Relaxed point defects in BaBi2O4 (C2/c)

Each is one defect in a periodic cell, named by the atoms that it adds and removes. Nearby atoms may have rearranged, and its site needn't be the most stable one. Unless it was free, the lattice is the bulk crystal's, which may come from another functional.

Bi in place of one O atom (Ba8Bi17O31, charge +1), loosely relaxed in r2SCAN:
56
Lattice="-8.9958 -6.2342 0.261 8.9958 -6.2342 -0.261 1.1465 -6.2342 10.926" pbc="T T T"
Bi -1.343 -3.147 0.376
Bi -1.334 -7.577 0.475
O -2.808 -9.002 0.653
Ba -1.433 -11.296 0.983
O 2.51 -6.16 1.07
O 0.361 -4.523 1.079
O -0.445 -1.411 1.141
O 0.152 -8.994 1.31
O 2.713 -10.28 1.541
Ba -5.057 -9.737 1.838
O -6.646 -7.171 1.946
O 5.349 -5.599 2.188
Bi 4.414 -7.434 2.366
Bi -5.207 -5.619 2.641
Bi 1.191 -5.897 2.706
Bi 0.709 -13.55 3.046
O -0.348 -11.788 3.312
O 2.04 -4.13 3.436
Ba 1.102 -9.631 3.68
O 2.775 -7.138 3.674
O 2.501 -12.142 4.074
O 4.644 -10.513 4.084
O -4.394 -8.993 4.286
O 5.625 -7.631 4.279
Ba -2.537 -11.291 4.852
O -1.27 -8.937 4.905
Bi 6.499 -9.412 4.958
Bi -6.201 -9.227 5.293
Bi -2.824 -7.644 5.346
Bi 3.623 -11.153 5.871
O 2.206 -9.671 6.097
Ba 3.576 -7.283 6.246
O -5.256 -10.706 6.483
O 5.167 -9.645 6.55
O -1.124 -14.702 6.865
O -1.595 -6.718 7.026
O -1.439 -11.527 7.399
Ba -0.028 -8.951 7.379
Bi 0.012 -13.215 7.775
Bi -4.322 -9.165 7.787
O 1.46 -6.752 7.814
Bi 0.854 -4.82 8.121
Bi 6.614 -12.808 8.663
O -4.073 -12.945 8.804
Ba 6.275 -9.074 8.828
O 8.042 -11.309 9.03
Bi -2.682 -11.466 9.167
O -1.224 -13.114 9.507
O 0.974 -14.44 9.655
O 1.09 -9.639 9.664
O -1.421 -8.216 9.735
O 1.909 -17.269 9.996
O 4.047 -9.839 10.085
Ba 2.758 -7.409 10.076
Bi 2.573 -11.275 10.209
Bi 2.775 -15.465 10.74

Bi in place of one O atom (Ba8Bi17O31, charge +3), loosely relaxed in r2SCAN:
56
Lattice="-8.9958 -6.2342 0.261 8.9958 -6.2342 -0.261 1.1465 -6.2342 10.926" pbc="T T T"
Bi 1.742 -9.072 0.117
Bi -1.421 -3.26 0.45
Bi -1.518 -7.468 0.557
O -2.874 -8.981 0.662
Ba -1.497 -11.299 0.808
O -0.599 -1.428 1.054
O 2.51 -5.966 1.306
O 0.415 -4.325 1.304
O 0.104 -8.815 1.393
O 2.754 -10.169 1.644
O -6.745 -7.103 1.761
Ba -5.157 -9.651 1.933
O 5.317 -5.575 2.048
Bi 4.269 -7.357 2.201
Bi -5.249 -5.678 2.493
Bi 0.671 -13.626 2.896
Bi 1.231 -5.726 2.996
O -0.311 -11.824 3.095
O 2.664 -7.269 3.629
Ba 1.078 -9.695 3.705
O 2.363 -4.184 3.902
O 2.582 -12.205 3.982
O 4.815 -10.759 4.002
O 5.489 -7.73 4.123
O -4.124 -9.099 4.375
Ba -2.486 -11.446 4.616
Bi 6.389 -9.502 4.734
O -1.15 -8.931 5.021
Bi -2.755 -7.692 5.112
Bi 3.675 -11.377 5.793
Bi -5.635 -9.527 5.822
O 2.216 -9.974 6.101
Ba 3.46 -7.538 6.13
O 5.237 -9.782 6.448
O -4.633 -11.182 6.584
O -3.506 -8.354 7.025
Bi -0.519 -5.882 6.957
O -1.798 -11.727 7.155
O -0.709 -14.764 7.339
Ba -0.048 -9.437 7.418
O 1.097 -7.039 7.481
Bi -0.166 -12.866 8.025
Bi 0.959 -16.009 8.359
Bi 6.234 -13.436 8.427
Bi -3.421 -11.358 8.487
O 8.332 -11.054 8.608
O -4.333 -13.179 8.695
Ba 6.144 -9.039 8.844
O -1.582 -8.629 9.564
O 0.853 -14.326 9.705
O -1.452 -12.763 9.687
O 1.011 -9.75 9.752
Ba 2.489 -7.339 9.917
O 2.014 -16.965 10.072
O 3.951 -9.744 10.179
Bi 2.562 -11.232 10.412

Bi in place of one O atom (Ba8Bi17O31, charge +5), loosely relaxed in r2SCAN:
56
Lattice="-8.9958 -6.2342 0.261 8.9958 -6.2342 -0.261 1.1465 -6.2342 10.926" pbc="T T T"
Bi -1.339 -3.187 0.294
Bi -1.298 -7.528 0.459
O -2.789 -8.896 0.692
Ba -1.482 -11.31 0.889
O 0.374 -4.393 1.143
O -0.453 -1.428 1.058
O 0.179 -8.972 1.183
O 2.571 -5.932 1.23
O 2.749 -10.18 1.458
O -6.551 -7.151 1.899
Ba -4.93 -9.664 1.977
Bi 4.304 -7.377 2.249
O 5.415 -5.621 2.315
Bi -5.209 -5.602 2.547
Bi 1.248 -5.677 2.849
Bi 0.722 -13.628 2.877
O -0.235 -11.815 3.129
Ba 1.136 -9.621 3.605
O 2.197 -3.893 3.571
O 2.719 -7.123 3.659
O 2.59 -11.825 3.991
O 5.508 -8.06 4.089
O 5.284 -11.384 4.367
Bi -2.576 -7.161 4.692
Ba -2.206 -11.984 4.816
Bi 6.58 -9.592 5.032
O -4.495 -8.078 4.987
O -1.979 -9.283 5.319
Bi -6.242 -9.188 5.571
Bi 3.617 -11.271 5.917
O 2.293 -9.667 5.986
O -4.888 -10.662 6.2
Ba 3.667 -7.32 6.169
O 5.151 -9.752 6.542
O -2.071 -6.902 6.738
O -1.298 -14.293 6.817
Bi -3.325 -9.35 6.94
Ba 0.157 -8.906 7.33
O -2.155 -11.066 7.537
O 1.451 -6.688 7.67
Bi -0.014 -13.131 7.928
Bi 0.876 -4.773 8.097
Bi 6.522 -12.817 8.559
O 8.003 -11.35 8.825
Ba 6.276 -9.063 8.841
O -4.166 -13.07 8.855
Bi -3.007 -11.527 9.437
O 0.654 -14.499 9.453
O -1.435 -8.222 9.474
O -1.315 -12.756 9.598
O 1.117 -9.691 9.609
O 1.928 -17.283 9.965
Ba 2.705 -7.466 10.035
O 4.135 -9.797 10.246
Bi 2.667 -11.228 10.328
Bi 2.846 -15.532 10.727

Bi in place of one O atom (Ba8Bi17O31, charge -1), loosely relaxed in r2SCAN:
56
Lattice="-8.9958 -6.2342 0.261 8.9958 -6.2342 -0.261 1.1465 -6.2342 10.926" pbc="T T T"
Bi -1.323 -3.18 0.409
Bi -1.504 -7.485 0.475
O -2.911 -8.962 0.703
Ba -1.453 -11.289 0.934
O 2.533 -6.136 1.188
O 0.402 -4.506 1.152
O -0.39 -1.45 1.159
O 0.021 -8.903 1.313
O 2.687 -10.098 1.465
O -6.513 -7.126 1.832
Ba -5.095 -9.673 2.005
O 5.365 -5.599 2.117
Bi 4.359 -7.397 2.327
Bi -5.145 -5.431 2.443
Bi 1.194 -5.771 2.833
Bi 0.923 -13.522 3.027
O -0.2 -11.777 3.168
O 2.032 -4.027 3.549
Ba 1.061 -9.54 3.637
O 2.8 -7.092 3.735
O 2.562 -11.999 3.849
O 4.764 -10.422 3.887
O 5.661 -7.636 4.217
O -4.215 -9.343 4.553
Ba -2.339 -11.384 4.752
Bi 6.578 -9.37 4.915
O -1.308 -8.878 4.985
Bi -2.938 -7.643 5.362
Bi 3.677 -11.175 5.688
Bi -5.726 -10.075 5.848
O 2.165 -9.776 6.041
Ba 3.622 -7.506 6.25
O 5.241 -9.693 6.487
O -4.194 -11.352 6.71
O -1.191 -14.566 6.869
O -1.746 -6.898 7.104
O -1.403 -11.432 7.266
Ba -0.024 -8.977 7.396
Bi 3.744 -14.125 7.515
O 1.474 -6.739 7.763
Bi -0.065 -13.097 7.861
Bi 0.796 -4.825 8.124
Bi -3.112 -11.425 8.622
O -4.159 -13.217 8.849
Bi 6.49 -12.979 8.781
Ba 6.313 -9.116 8.843
O 8.037 -11.389 8.988
O -1.407 -12.854 9.53
O 0.685 -14.491 9.669
O 1.121 -9.702 9.695
O -1.375 -8.351 9.751
O 1.898 -17.253 9.989
Ba 2.726 -7.463 10.052
O 4.086 -9.88 10.181
Bi 2.618 -11.316 10.289
Bi 2.632 -15.37 10.696

Bi in place of one O atom (Ba8Bi17O31, charge -3), loosely relaxed in r2SCAN:
56
Lattice="-8.9958 -6.2342 0.261 8.9958 -6.2342 -0.261 1.1465 -6.2342 10.926" pbc="T T T"
Bi -1.405 -3.261 0.391
Bi -1.558 -7.513 0.615
O -2.939 -9.046 0.685
Ba -1.492 -11.319 0.767
O 0.112 -4.79 1.14
O -0.481 -1.492 1.125
O 2.568 -5.882 1.299
O 2.849 -10.146 1.438
O -0.047 -8.941 1.37
O -6.583 -7.102 1.769
Ba -5.071 -9.596 2.102
O 5.405 -5.506 2.205
Bi -5.083 -5.517 2.433
Bi 4.503 -7.356 2.456
Bi 1.196 -5.671 2.934
Bi 0.867 -13.501 2.967
O -0.212 -11.719 3.081
O 1.913 -3.816 3.502
Ba 1.227 -9.551 3.551
O 2.835 -7.063 3.743
O 2.606 -12.042 3.838
O 4.915 -10.514 3.847
O 5.709 -7.579 4.273
Ba -2.308 -11.234 4.74
O -4.019 -9.064 4.679
Bi 6.73 -9.467 4.973
O -0.916 -8.77 5.015
Bi -2.383 -7.345 5.426
Bi 3.812 -11.264 5.646
Bi -5.593 -9.817 5.901
O 2.298 -9.874 6.017
O -1.156 -5.396 5.989
Ba 3.655 -7.479 6.215
O 5.271 -9.699 6.459
O -4.206 -11.255 6.737
O -1.104 -14.73 7.037
O -1.466 -11.525 7.265
Ba 0.132 -9.276 7.401
O 1.238 -6.902 7.563
Bi 0.35 -5.003 7.561
Bi 3.426 -14.006 7.748
Bi -0.078 -13.167 7.989
Bi 6.453 -13.369 8.403
Bi -3.126 -11.439 8.656
O -4.212 -13.227 8.822
O 7.848 -11.522 8.77
Ba 6.228 -9.183 8.887
O -1.48 -12.858 9.62
O -1.49 -8.791 9.569
O 0.659 -14.382 9.8
O 1.165 -9.704 9.781
O 1.766 -17.281 9.983
Ba 2.599 -7.348 9.975
O 4.038 -9.771 10.315
Bi 2.668 -11.32 10.398
Bi 2.544 -15.48 10.637

Bi in place of one O atom (Ba8Bi17O31, charge +2, atomic moments summing to 0.7 μB), loosely relaxed in r2SCAN:
56
Lattice="-8.9958 -6.2342 0.261 8.9958 -6.2342 -0.261 1.1465 -6.2342 10.926" pbc="T T T"
Bi 1.745 -9.129 0.069
Bi -1.468 -3.275 0.397
Bi -1.473 -7.488 0.572
O -2.877 -8.959 0.696
Ba -1.499 -11.287 0.797
O -0.626 -1.441 1.011
O 2.517 -5.919 1.349
O 0.402 -4.302 1.311
O 0.107 -8.908 1.367
O 2.815 -10.217 1.593
O -6.743 -7.122 1.758
Ba -5.141 -9.642 1.955
O 5.323 -5.582 2.05
Bi 4.237 -7.34 2.213
Bi -5.225 -5.724 2.518
Bi 0.645 -13.681 2.85
O -0.299 -11.872 3.09
Bi 1.244 -5.647 3.051
Ba 1.143 -9.751 3.669
O 2.639 -7.244 3.653
O 2.392 -4.121 3.94
O 2.608 -12.224 4.006
O 4.842 -10.763 4.027
O 5.448 -7.72 4.14
O -4.056 -9.086 4.349
Ba -2.473 -11.456 4.626
Bi 6.386 -9.466 4.773
O -1.088 -9.078 4.893
Bi -2.569 -7.682 4.96
Bi 3.693 -11.363 5.815
Bi -5.507 -9.423 5.855
O 2.224 -9.958 6.1
Ba 3.412 -7.488 6.153
O 5.217 -9.736 6.471
O -4.599 -11.146 6.608
O -3.451 -8.3 6.88
Bi -0.681 -5.886 7.045
O -1.784 -11.701 7.189
O -0.735 -14.714 7.324
Ba -0.093 -9.377 7.38
O 1.027 -6.995 7.503
Bi -0.151 -12.85 8.061
Bi 0.916 -16.043 8.302
Bi 6.027 -13.564 8.496
Bi -3.418 -11.336 8.509
O -4.337 -13.162 8.707
O 8.283 -10.987 8.714
Ba 6.157 -9.025 8.866
O -1.636 -8.721 9.547
O 0.841 -14.355 9.702
O -1.432 -12.749 9.729
O 0.994 -9.781 9.723
Ba 2.468 -7.342 9.903
O 2.043 -17.012 10.014
O 3.946 -9.741 10.188
Bi 2.559 -11.229 10.441

Bi in place of one O atom (Ba8Bi17O31, charge +4, atomic moments summing to 0.7 μB), loosely relaxed in r2SCAN:
56
Lattice="-8.9958 -6.2342 0.261 8.9958 -6.2342 -0.261 1.1465 -6.2342 10.926" pbc="T T T"
Bi -1.334 -3.19 0.28
Bi -1.377 -7.525 0.527
O -2.846 -8.93 0.729
Ba -1.491 -11.33 0.9
O 0.324 -4.523 1.088
O -0.414 -1.464 1.078
O 0.134 -8.954 1.224
O 2.542 -6.056 1.16
O 2.707 -10.169 1.447
O -6.523 -7.148 1.912
Ba -4.998 -9.716 2.046
Bi 4.311 -7.43 2.226
O 5.395 -5.654 2.273
Bi -5.204 -5.56 2.536
Bi 1.172 -5.86 2.765
Bi 0.764 -13.65 2.908
O -0.223 -11.851 3.147
O 2.02 -4.094 3.545
Ba 1.097 -9.639 3.632
O 2.718 -7.208 3.621
O 2.608 -11.795 3.982
O 5.525 -8.041 4.09
O 5.295 -11.295 4.343
Ba -2.229 -11.964 4.799
Bi -2.462 -7.064 4.759
Bi 6.588 -9.573 5.049
O -1.858 -9.225 5.308
O -4.32 -7.89 5.293
Bi -6.334 -9.323 5.523
O -4.673 -10.67 5.825
Bi 3.636 -11.262 5.9
O 2.296 -9.658 5.992
Ba 3.652 -7.305 6.142
O 5.156 -9.719 6.556
Bi -3.342 -9.337 6.816
O -1.836 -6.741 6.771
O -1.275 -14.318 6.892
Ba 0.161 -8.879 7.336
O -2.097 -11.094 7.482
O 1.474 -6.661 7.678
Bi -0.032 -13.096 7.97
Bi 0.782 -4.772 8.085
Bi 6.51 -12.858 8.547
O -4.179 -13.032 8.822
O 7.911 -11.364 8.934
Ba 6.252 -9.051 8.874
Bi -3.008 -11.474 9.361
O 0.647 -14.435 9.535
O -1.39 -8.217 9.514
O -1.347 -12.731 9.638
O 1.146 -9.667 9.608
O 1.881 -17.243 9.951
Ba 2.709 -7.421 10.039
Bi 2.67 -11.237 10.284
O 4.119 -9.782 10.303
Bi 2.775 -15.487 10.722

Bi in place of one O atom (Ba8Bi17O31, charge -2, atomic moments summing to 0.7 μB), loosely relaxed in r2SCAN:
56
Lattice="-8.9958 -6.2342 0.261 8.9958 -6.2342 -0.261 1.1465 -6.2342 10.926" pbc="T T T"
Bi -1.525 -7.501 0.463
Bi -1.354 -3.318 0.483
Ba -1.547 -11.294 0.716
O -2.966 -8.942 0.69
O -0.602 -1.417 1.051
O -0.015 -8.933 1.261
O 2.74 -10.126 1.364
O 2.634 -5.994 1.41
O 0.553 -4.305 1.444
O -6.665 -7.107 1.741
Ba -5.113 -9.546 2.136
O 5.364 -5.468 2.18
Bi 4.441 -7.331 2.361
Bi -5.184 -5.493 2.374
Bi 0.746 -13.488 2.891
O -0.295 -11.71 3.043
Bi 1.268 -5.746 3.049
Ba 1.173 -9.558 3.548
O 2.794 -7.264 3.724
O 2.521 -12.046 3.786
O 4.8 -10.471 3.764
O 2.335 -4.194 3.928
O 5.69 -7.534 4.247
Ba -2.414 -11.143 4.711
O -4.073 -8.908 4.733
Bi 6.657 -9.371 4.869
O -0.905 -8.734 5.099
Bi 3.799 -11.265 5.573
Bi -2.255 -7.218 5.601
O -0.942 -5.46 5.898
O 2.289 -9.904 5.993
Bi -5.594 -9.573 5.978
Ba 3.608 -7.484 6.18
O 5.241 -9.726 6.369
O -4.416 -11.167 6.704
O -1.175 -14.741 6.916
O -1.566 -11.589 7.172
Ba 0.146 -9.404 7.451
Bi 0.424 -5.035 7.542
O 1.208 -6.981 7.61
Bi -0.143 -13.206 7.875
Bi 3.669 -13.533 8.009
Bi 6.65 -13.473 8.621
Bi -3.151 -11.456 8.623
O 7.866 -11.462 8.688
O -4.213 -13.258 8.756
Ba 6.202 -9.25 8.821
O -1.492 -12.865 9.525
O 0.58 -14.51 9.64
O -1.53 -9.154 9.666
O 1.176 -9.786 9.841
O 1.795 -17.35 9.974
Ba 2.602 -7.409 9.957
O 4.1 -9.822 10.328
Bi 2.696 -11.304 10.544
Bi 2.547 -15.544 10.59

Bi in place of one O atom (Ba8Bi17O31, charge -4, atomic moments summing to 0.6 μB), loosely relaxed in r2SCAN:
56
Lattice="-8.9958 -6.2342 0.261 8.9958 -6.2342 -0.261 1.1465 -6.2342 10.926" pbc="T T T"
Bi -1.399 -3.304 0.422
Ba -1.517 -11.329 0.741
O -2.951 -9.058 0.688
Bi -1.575 -7.517 0.656
O 0.105 -4.889 1.117
O -0.465 -1.508 1.107
O 2.582 -5.854 1.345
O -0.058 -8.92 1.411
O 2.864 -10.108 1.471
O -6.576 -7.092 1.762
Ba -5.079 -9.58 2.107
O 5.401 -5.477 2.227
Bi 4.455 -7.31 2.42
Bi -5.074 -5.503 2.445
Bi 0.868 -13.51 2.949
Bi 1.167 -5.648 2.963
O -0.213 -11.726 3.061
O 1.849 -3.76 3.475
Ba 1.232 -9.566 3.576
O 2.807 -7.052 3.758
O 2.62 -12.059 3.854
O 4.904 -10.528 3.876
O 5.683 -7.577 4.25
O -4.029 -9.057 4.595
Ba -2.299 -11.236 4.734
Bi 6.723 -9.454 4.951
O -0.906 -8.839 4.984
Bi -2.372 -7.334 5.121
Bi 3.819 -11.282 5.685
Bi -5.558 -9.775 5.906
O -1.1 -5.361 5.857
O 2.299 -9.887 6.057
Ba 3.661 -7.479 6.206
O 5.282 -9.699 6.459
O -4.193 -11.244 6.72
O -1.1 -14.713 7.023
O -1.454 -11.529 7.26
Ba 0.059 -9.211 7.415
O 1.254 -6.882 7.539
Bi 0.315 -4.998 7.467
Bi 3.48 -14.022 7.801
Bi -0.073 -13.171 8.015
Bi 6.441 -13.377 8.641
O 7.872 -11.459 8.729
Bi -3.113 -11.431 8.653
O -4.214 -13.22 8.81
Ba 6.239 -9.186 8.887
O -1.497 -12.851 9.621
O -1.475 -8.934 9.624
O 0.617 -14.418 9.824
O 1.175 -9.747 9.796
Ba 2.593 -7.35 9.962
O 1.82 -17.297 10.091
O 4.037 -9.753 10.316
Bi 2.703 -11.336 10.4
Bi 2.542 -15.464 10.678

Bi in place of one Ba atom (Ba7Bi17O32, charge +3), loosely relaxed in r2SCAN:
56
Lattice="-8.9958 -6.2342 0.261 8.9958 -6.2342 -0.261 1.1465 -6.2342 10.926" pbc="T T T"
Bi -1.39 -7.39 0.229
Bi -1.35 -3.076 0.526
O -2.872 -8.747 0.59
Ba -1.507 -11.167 0.951
O 0.062 -8.815 1.096
O 2.431 -10.263 1.336
O -0.541 -1.264 1.267
O 0.597 -4.137 1.469
O 2.806 -5.657 1.566
O -6.694 -7.17 1.959
Ba -4.998 -9.326 2.104
Bi 4.317 -7.059 2.454
Bi -5.349 -5.461 2.503
O -3.547 -11.443 3.016
Bi 0.75 -13.574 3.115
Bi 1.346 -5.402 3.155
O -0.609 -11.825 3.571
Ba 0.997 -9.491 3.555
O 2.726 -7.135 3.783
O 2.25 -11.906 3.862
O 4.474 -10.318 3.921
O 2.384 -3.835 4.033
O 5.801 -7.363 4.36
O -4.466 -8.262 4.506
Bi -2.341 -11.522 4.756
O -1.553 -9.501 4.891
Bi 6.472 -9.348 4.926
Bi -2.529 -7.631 5.31
Bi 3.537 -11.134 5.675
O 2.1 -9.708 5.992
Bi -5.343 -9.397 6.017
O -4.056 -11.128 6.066
Ba 3.495 -7.408 6.264
O 5.096 -9.665 6.451
O -1.501 -11.914 6.661
O -1.18 -14.969 6.872
O -3.484 -8.385 7.035
O -1.362 -6.789 7.158
Ba 0.035 -9.214 7.522
Bi 0.049 -13.452 7.574
O 1.4 -6.994 7.829
Bi 0.287 -5.253 8.019
Bi -2.883 -11.463 8.351
Bi 6.355 -13.289 8.594
O -4.135 -13.028 8.695
Ba 6.222 -9.162 8.84
O -1.248 -12.731 9.129
O 7.685 -11.632 9.208
O 0.653 -14.551 9.411
O -1.473 -8.541 9.748
O 1.572 -17.353 9.914
O 1.149 -9.67 9.877
Ba 2.724 -7.338 10.094
O 4.119 -9.704 10.299
Bi 2.55 -15.605 10.488
Bi 2.688 -11.117 10.604

Bi in place of one Ba atom (Ba7Bi17O32, charge +1), loosely relaxed in r2SCAN:
56
Lattice="-8.9958 -6.2342 0.261 8.9958 -6.2342 -0.261 1.1465 -6.2342 10.926" pbc="T T T"
Bi -1.368 -3.048 0.411
Bi -1.498 -7.437 0.497
O -2.907 -8.899 0.69
Ba -1.569 -11.282 0.85
O -0.463 -1.285 1.138
O 0.051 -8.983 1.391
O 2.546 -5.85 1.444
O 0.442 -4.2 1.385
O 2.479 -10.264 1.644
O -6.569 -7.199 1.88
Ba -5.062 -9.612 2.038
O 5.354 -5.596 2.173
Bi 4.252 -7.332 2.331
Bi -5.198 -5.544 2.506
Bi 0.832 -13.502 2.995
O -0.102 -11.577 3.155
Bi 1.309 -5.519 3.162
Bi 1.006 -9.715 3.46
O 2.67 -7.153 3.745
O 2.549 -12.17 3.929
O 4.791 -10.746 4.041
O 2.469 -3.996 4.048
O 5.566 -7.692 4.206
O -3.87 -9.004 4.354
Ba -2.377 -11.367 4.702
O -0.836 -9.007 4.743
Bi 6.474 -9.411 4.991
Bi -2.307 -7.548 5.072
Bi 3.584 -11.26 5.744
O 2.083 -9.837 5.682
Bi -5.206 -9.335 5.941
Ba 3.517 -7.425 6.193
O 5.048 -9.717 6.509
O -4.38 -11.125 6.644
O -3.204 -8.343 6.853
O -1.26 -6.549 6.91
O -1.279 -14.676 6.964
O -1.487 -11.576 7.194
Ba 0.03 -9.139 7.359
O 1.439 -6.935 7.789
Bi -0.14 -13.178 7.866
Bi 0.431 -5.143 7.912
Bi 6.441 -13.141 8.338
Bi -3.137 -11.384 8.552
O -4.168 -13.149 8.734
Ba 6.194 -9.138 8.882
O 7.791 -11.511 9.013
O -1.389 -12.839 9.566
O -1.428 -8.346 9.597
O 0.752 -14.44 9.75
O 1.089 -9.69 9.758
O 1.686 -17.292 9.893
Ba 2.708 -7.4 10.038
O 4.032 -9.82 10.239
Bi 2.566 -11.217 10.55
Bi 2.5 -15.533 10.664

Bi in place of one Ba atom (Ba7Bi17O32, charge +2, atomic moments summing to 0.9 μB), loosely relaxed in r2SCAN:
56
Lattice="-8.9958 -6.2342 0.261 8.9958 -6.2342 -0.261 1.1465 -6.2342 10.926" pbc="T T T"
Bi -1.41 -7.394 0.258
Bi -1.358 -3.087 0.508
O -2.891 -8.758 0.619
Ba -1.525 -11.173 0.948
O 0.058 -8.835 1.117
O -0.547 -1.278 1.224
O 2.473 -10.251 1.329
O 2.754 -5.712 1.538
O 0.587 -4.143 1.457
O -6.7 -7.135 1.932
Ba -5.038 -9.365 2.112
Bi 4.323 -7.112 2.44
Bi -5.327 -5.467 2.493
O 5.406 -5.27 2.631
Bi 0.734 -13.535 3.094
Bi 1.337 -5.446 3.155
O -0.513 -11.787 3.454
Ba 1.031 -9.496 3.56
O 2.717 -7.151 3.777
O 2.311 -11.928 3.876
O 4.486 -10.323 3.928
O 2.411 -3.925 4.064
O 5.758 -7.422 4.333
O -4.4 -8.372 4.491
Bi -2.325 -11.462 4.741
Bi 6.462 -9.357 4.914
O -1.438 -9.342 4.927
Bi -2.531 -7.565 5.302
Bi 3.555 -11.153 5.686
O 2.114 -9.734 6.012
Bi -5.344 -9.389 6.044
O -4.112 -11.12 6.213
Ba 3.519 -7.41 6.252
O 5.108 -9.689 6.465
O -1.48 -11.848 6.763
O -1.193 -14.923 6.872
O -3.474 -8.338 7.043
O -1.35 -6.749 7.153
Ba 0.02 -9.196 7.488
Bi 0.006 -13.399 7.608
O 1.406 -6.972 7.808
Bi 0.296 -5.231 8.007
Bi -2.928 -11.454 8.373
Bi 6.359 -13.261 8.579
O -4.155 -13.051 8.707
Ba 6.218 -9.146 8.843
O -1.296 -12.769 9.204
O 7.693 -11.599 9.189
O 0.647 -14.541 9.448
O -1.47 -8.513 9.735
O 1.586 -17.349 9.908
O 1.128 -9.695 9.856
Ba 2.705 -7.358 10.075
O 4.101 -9.731 10.29
Bi 2.543 -15.591 10.497
Bi 2.667 -11.148 10.597
